Relaxed surfaces of In2CuAg5 (P4/mmm)

Miller indices refer to the conventional cell with roughly a = 4.1 Å, c = 8.2 Å. A slab's termination, or an adsorbate's site, needn't be the most stable one. Unless it was free, the lattice is the bulk crystal's, which may come from another functional.

A (112) slab (20 Ag, 4 Cu and 8 In atoms), relaxed in RPBE:
32
Lattice="5.9391 0 0 0 10.4976 0 0 0 21.83" pbc="T T F"
In 0 3.596 6.896
In 2.97 8.815 7.016
Ag 1.451 0.881 7.2
Ag 4.488 0.881 7.2
Ag 2.97 3.626 7.192
Ag 1.501 6.28 7.277
Ag 4.438 6.28 7.277
Cu 0 8.864 7.472
In 2.97 1.896 9.62
Ag 0 1.914 9.669
Ag 1.477 4.571 9.702
Ag 4.462 4.571 9.702
In 0 7.134 9.692
Cu 2.97 7.145 9.738
Ag 1.509 9.702 9.692
Ag 4.43 9.702 9.692
Ag 1.46 2.893 12.138
Ag 4.479 2.893 12.138
Cu 0 5.45 12.092
In 2.97 5.461 12.138
Ag 1.493 8.024 12.128
Ag 4.446 8.024 12.128
In 0 0.201 12.21
Ag 2.97 0.184 12.161
Cu 2.97 3.731 14.358
Ag 1.519 1.217 14.63
Ag 4.42 1.217 14.63
Ag 1.468 6.315 14.553
Ag 4.471 6.315 14.553
Ag 0 8.969 14.638
In 0 3.78 14.814
In 2.97 8.999 14.934

A (112) slab with H added as an adsorbate (40 Ag, 8 Cu, 1 H and 16 In atoms), relaxed in RPBE with the first 32 atoms held:
65
Lattice="-11.8782 0 0 -5.9391 -10.4976 0 0 0 21.83" pbc="T T F"
In -11.878 -6.901 5.646
In -5.939 -6.901 5.646
In -8.909 -1.682 5.766
In -2.97 -1.682 5.766
Ag -16.367 -9.617 5.95
Ag -13.329 -9.617 5.95
Ag -10.428 -9.617 5.95
Ag -7.39 -9.617 5.95
Ag -14.848 -6.872 5.942
Ag -8.909 -6.872 5.942
Ag -13.379 -4.218 6.027
Ag -10.377 -4.218 6.027
Ag -7.44 -4.218 6.027
Ag -4.438 -4.218 6.027
Cu -11.878 -1.634 6.222
Cu -5.939 -1.634 6.222
In -14.848 -8.602 8.37
Ag -11.878 -8.584 8.419
In -8.909 -8.602 8.37
Ag -5.939 -8.584 8.419
In -11.878 -3.364 8.442
In -5.939 -3.364 8.442
Ag -10.369 -0.796 8.442
Ag -7.448 -0.796 8.442
Ag -4.43 -0.796 8.442
Ag -1.509 -0.796 8.442
Ag -13.355 -5.927 8.452
Ag -10.401 -5.927 8.452
Ag -7.416 -5.927 8.452
Ag -4.462 -5.927 8.452
Cu -8.909 -3.352 8.488
Cu -2.97 -3.352 8.488
Cu -11.884 -5.068 10.816
Cu -5.933 -5.068 10.816
Ag -14.848 -10.335 10.907
Ag -8.909 -10.311 10.902
Ag -13.343 -7.62 10.862
Ag -10.422 -7.614 10.88
Ag -7.395 -7.614 10.88
Ag -4.474 -7.62 10.862
In -8.909 -5.079 10.926
In -2.97 -5.046 10.886
Ag -10.387 -2.485 10.873
Ag -7.43 -2.485 10.873
Ag -4.442 -2.471 10.858
Ag -1.497 -2.471 10.858
In -11.858 -10.294 10.981
In -5.96 -10.294 10.981
Cu -14.848 -6.79 13.102
Cu -8.909 -6.804 13.187
Ag -13.352 -4.153 13.292
Ag -10.417 -4.209 13.301
Ag -7.4 -4.209 13.301
Ag -4.466 -4.153 13.292
Ag -16.297 -9.293 13.377
Ag -13.399 -9.293 13.377
Ag -10.386 -9.299 13.426
Ag -7.431 -9.299 13.426
Ag -11.883 -1.523 13.4
Ag -5.935 -1.523 13.4
In -11.967 -6.699 13.54
In -5.851 -6.699 13.54
In -8.909 -1.526 13.637
In -2.97 -1.538 13.668
H -8.909 -8.171 14.167

A (112) slab with H added as an adsorbate (40 Ag, 8 Cu, 1 H and 16 In atoms), relaxed in RPBE with the first 32 atoms held:
65
Lattice="-11.8782 0 0 -5.9391 -10.4976 0 0 0 21.83" pbc="T T F"
In -11.878 -6.901 5.646
In -5.939 -6.901 5.646
In -8.909 -1.682 5.766
In -2.97 -1.682 5.766
Ag -16.367 -9.617 5.95
Ag -13.329 -9.617 5.95
Ag -10.428 -9.617 5.95
Ag -7.39 -9.617 5.95
Ag -14.848 -6.872 5.942
Ag -8.909 -6.872 5.942
Ag -13.379 -4.218 6.027
Ag -10.377 -4.218 6.027
Ag -7.44 -4.218 6.027
Ag -4.438 -4.218 6.027
Cu -11.878 -1.634 6.222
Cu -5.939 -1.634 6.222
In -14.848 -8.602 8.37
Ag -11.878 -8.584 8.419
In -8.909 -8.602 8.37
Ag -5.939 -8.584 8.419
In -11.878 -3.364 8.442
In -5.939 -3.364 8.442
Ag -10.369 -0.796 8.442
Ag -7.448 -0.796 8.442
Ag -4.43 -0.796 8.442
Ag -1.509 -0.796 8.442
Ag -13.355 -5.927 8.452
Ag -10.401 -5.927 8.452
Ag -7.416 -5.927 8.452
Ag -4.462 -5.927 8.452
Cu -8.909 -3.352 8.488
Cu -2.97 -3.352 8.488
In -2.97 -5.019 10.816
Ag -14.848 -10.303 10.887
In -11.88 -10.296 10.949
Ag -8.909 -10.33 10.882
In -5.937 -10.296 10.949
Ag -13.354 -7.564 10.945
Ag -10.421 -7.616 10.853
Ag -7.396 -7.616 10.853
Ag -4.463 -7.564 10.945
Cu -11.902 -5.046 10.87
In -8.909 -5.043 10.875
Cu -5.915 -5.046 10.87
Ag -10.382 -2.466 10.86
Ag -7.435 -2.466 10.86
Ag -4.446 -2.489 10.908
Ag -1.493 -2.489 10.908
Cu -8.909 -6.789 13.084
Cu -14.848 -6.699 13.2
Ag -10.409 -4.18 13.279
Ag -7.408 -4.18 13.279
Ag -16.296 -9.274 13.369
Ag -13.4 -9.274 13.369
Ag -10.357 -9.308 13.356
Ag -7.46 -9.308 13.356
Ag -13.338 -4.2 13.356
Ag -4.479 -4.2 13.356
Ag -11.888 -1.543 13.379
Ag -5.929 -1.543 13.379
In -11.794 -6.742 13.531
In -6.023 -6.742 13.531
In -8.909 -1.496 13.622
In -2.97 -1.473 13.662
H -14.848 -5.289 14.121

A (112) slab with CO added as an adsorbate (40 Ag, 1 C, 8 Cu, 16 In and 1 O atoms), relaxed in RPBE with the first 32 atoms held:
66
Lattice="-11.8782 0 0 -5.9391 -10.4976 0 0 0 21.83" pbc="T T F"
In -11.878 -6.901 5.646
In -5.939 -6.901 5.646
In -8.909 -1.682 5.766
In -2.97 -1.682 5.766
Ag -16.367 -9.617 5.95
Ag -13.329 -9.617 5.95
Ag -10.428 -9.617 5.95
Ag -7.39 -9.617 5.95
Ag -14.848 -6.872 5.942
Ag -8.909 -6.872 5.942
Ag -13.379 -4.218 6.027
Ag -10.377 -4.218 6.027
Ag -7.44 -4.218 6.027
Ag -4.438 -4.218 6.027
Cu -11.878 -1.634 6.222
Cu -5.939 -1.634 6.222
In -14.848 -8.602 8.37
Ag -11.878 -8.584 8.419
In -8.909 -8.602 8.37
Ag -5.939 -8.584 8.419
In -11.878 -3.364 8.442
In -5.939 -3.364 8.442
Ag -10.369 -0.796 8.442
Ag -7.448 -0.796 8.442
Ag -4.43 -0.796 8.442
Ag -1.509 -0.796 8.442
Ag -13.355 -5.927 8.452
Ag -10.401 -5.927 8.452
Ag -7.416 -5.927 8.452
Ag -4.462 -5.927 8.452
Cu -8.909 -3.352 8.488
Cu -2.97 -3.352 8.488
Ag -13.337 -7.626 10.844
Ag -4.48 -7.626 10.844
Cu -11.892 -5.054 10.804
Cu -5.926 -5.054 10.804
Ag -10.381 -2.469 10.847
Ag -7.437 -2.469 10.847
Ag -14.848 -10.336 10.898
In -11.878 -10.304 10.926
Ag -8.909 -10.325 10.89
In -5.939 -10.304 10.926
In -8.909 -5.049 10.893
In -2.97 -5.047 10.89
Ag -4.444 -2.477 10.873
Ag -1.495 -2.477 10.873
Ag -10.4 -7.576 10.978
Ag -7.417 -7.576 10.978
Cu -14.848 -6.823 13.083
Ag -10.46 -4.174 13.229
Ag -7.358 -4.174 13.229
Ag -10.381 -9.366 13.349
Ag -7.436 -9.366 13.349
Cu -8.909 -6.809 13.264
Ag -13.37 -4.162 13.311
Ag -4.447 -4.162 13.311
Ag -16.296 -9.335 13.353
Ag -13.4 -9.335 13.353
Ag -11.874 -1.534 13.373
Ag -5.943 -1.534 13.373
In -12.005 -6.731 13.502
In -5.812 -6.731 13.502
In -8.909 -1.537 13.683
In -2.97 -1.525 13.703
C -8.909 -6.679 15.131
O -8.909 -6.623 16.286
